Relaxed structures from a DFT study of CH3CH adsorbed on Pt(111)

They can include metastable forms and reference structures, such as a clean host or a free molecule. Learned potentials proposed many of the starting structures, and made any amorphous part.

A slab (C2H4Pt76), relaxed in rev-vdW-DF2 with the first 38 atoms held:
82
Lattice="12.1874 0 0 -6.0937 10.5546 0 0 0 22.5" pbc="T T F"
Pt 0 0 6
Pt 4.811 0.555 6
Pt 9.622 1.111 6
Pt 2.245 1.667 6
Pt 7.056 2.222 6
Pt -0.321 2.777 6
Pt 4.49 3.333 6
Pt 9.301 3.889 6
Pt 1.924 4.444 6
Pt 6.735 5 6
Pt -0.641 5.555 6
Pt 4.169 6.111 6
Pt -3.207 6.666 6
Pt 1.604 7.222 6
Pt 6.414 7.777 6
Pt -0.962 8.333 6
Pt 3.849 8.888 6
Pt -3.528 9.444 6
Pt 1.283 9.999 6
Pt 3.207 0.37 8.283
Pt 8.018 0.926 8.283
Pt 0.641 1.481 8.283
Pt 5.452 2.037 8.283
Pt 10.263 2.592 8.283
Pt 2.886 3.148 8.283
Pt 7.697 3.703 8.283
Pt 0.321 4.259 8.283
Pt 5.132 4.814 8.283
Pt -2.245 5.37 8.283
Pt 2.566 5.925 8.283
Pt 7.377 6.481 8.283
Pt 0 7.036 8.283
Pt 4.811 7.592 8.283
Pt -2.566 8.147 8.283
Pt 2.245 8.703 8.283
Pt -5.132 9.258 8.283
Pt -0.321 9.814 8.283
Pt 4.49 10.369 8.283
Pt 1.61 0.175 10.538
Pt 6.416 0.743 10.54
Pt 11.236 1.292 10.541
Pt 3.844 1.86 10.537
Pt 8.663 2.399 10.519
Pt 1.279 2.967 10.543
Pt 6.093 3.524 10.541
Pt 3.509 4.635 10.545
Pt 5.776 6.293 10.545
Pt 3.207 7.4 10.536
Pt 0.649 8.518 10.531
Pt 5.476 9.057 10.543
Pt -1.925 9.632 10.531
Pt 2.901 10.177 10.536
Pt -1.273 4.083 10.56
Pt 8.344 5.196 10.561
Pt 0.927 5.743 10.588
Pt -1.606 6.84 10.575
Pt -4.139 7.933 10.589
Pt 4.812 0.595 12.829
Pt 9.638 1.103 12.83
Pt 2.244 1.689 12.833
Pt 7.054 2.232 12.832
Pt -0.316 2.779 12.839
Pt 4.484 3.352 12.83
Pt 9.283 3.834 12.781
Pt 1.904 4.468 12.848
Pt 6.736 5.007 12.841
Pt 4.182 6.122 12.835
Pt 1.63 7.239 12.837
Pt -0.924 8.415 12.791
Pt 3.871 8.894 12.829
Pt -3.52 9.47 12.84
Pt 1.308 10.021 12.829
Pt -6.08 10.553 12.836
Pt 6.452 7.774 12.85
Pt -0.649 5.593 13.023
Pt -3.168 6.681 13.024
C -1.94 6.064 14.558
H -2.336 5.144 15.021
H -1.106 7.997 15.185
C -1.511 7.056 15.602
H -0.732 6.605 16.242
H -2.371 7.311 16.245

A slab (C2H4Pt76), relaxed in rev-vdW-DF2 with the first 38 atoms held:
82
Lattice="12.1874 0 0 -6.0937 10.5546 0 0 0 22.5" pbc="T T F"
Pt 0 0 6
Pt 4.811 0.555 6
Pt 9.622 1.111 6
Pt 2.245 1.667 6
Pt 7.056 2.222 6
Pt -0.321 2.777 6
Pt 4.49 3.333 6
Pt 9.301 3.889 6
Pt 1.924 4.444 6
Pt 6.735 5 6
Pt -0.641 5.555 6
Pt 4.169 6.111 6
Pt -3.207 6.666 6
Pt 1.604 7.222 6
Pt 6.414 7.777 6
Pt -0.962 8.333 6
Pt 3.849 8.888 6
Pt -3.528 9.444 6
Pt 1.283 9.999 6
Pt 3.207 0.37 8.283
Pt 8.018 0.926 8.283
Pt 0.641 1.481 8.283
Pt 5.452 2.037 8.283
Pt 10.263 2.592 8.283
Pt 2.886 3.148 8.283
Pt 7.697 3.703 8.283
Pt 0.321 4.259 8.283
Pt 5.132 4.814 8.283
Pt -2.245 5.37 8.283
Pt 2.566 5.925 8.283
Pt 7.377 6.481 8.283
Pt 0 7.036 8.283
Pt 4.811 7.592 8.283
Pt -2.566 8.147 8.283
Pt 2.245 8.703 8.283
Pt -5.132 9.258 8.283
Pt -0.321 9.814 8.283
Pt 4.49 10.369 8.283
Pt 1.607 0.177 10.543
Pt 6.423 0.759 10.543
Pt 11.236 1.273 10.545
Pt 3.86 1.856 10.539
Pt 8.667 2.402 10.542
Pt 1.284 2.952 10.537
Pt -1.283 4.065 10.539
Pt 3.533 4.619 10.531
Pt 0.967 5.736 10.537
Pt -1.596 6.851 10.522
Pt 3.211 7.409 10.53
Pt 0.647 8.525 10.534
Pt -1.921 9.632 10.539
Pt 2.9 10.179 10.538
Pt 6.112 3.55 10.585
Pt 8.331 5.177 10.568
Pt 5.79 6.293 10.571
Pt -4.178 7.96 10.565
Pt 5.475 9.037 10.584
Pt 4.83 0.571 12.833
Pt 9.633 1.114 12.834
Pt 2.252 1.663 12.832
Pt 7.068 2.257 12.847
Pt -0.306 2.767 12.831
Pt 4.494 3.334 12.841
Pt 9.326 3.88 12.838
Pt 1.917 4.434 12.829
Pt -0.618 5.548 12.83
Pt 4.104 6.106 12.786
Pt -3.124 6.677 12.788
Pt 1.598 7.236 12.828
Pt -0.934 8.353 12.83
Pt 3.847 8.898 12.839
Pt -3.505 9.456 12.836
Pt 1.292 10.017 12.829
Pt 6.107 10.529 12.847
Pt 6.731 5.027 13.023
Pt 6.415 7.759 13.018
C 6.572 6.395 14.553
H 5.587 6.282 15.036
H -3.508 6.634 15.136
C 7.667 6.52 15.572
H 7.677 5.624 16.218
H 7.477 7.399 16.214
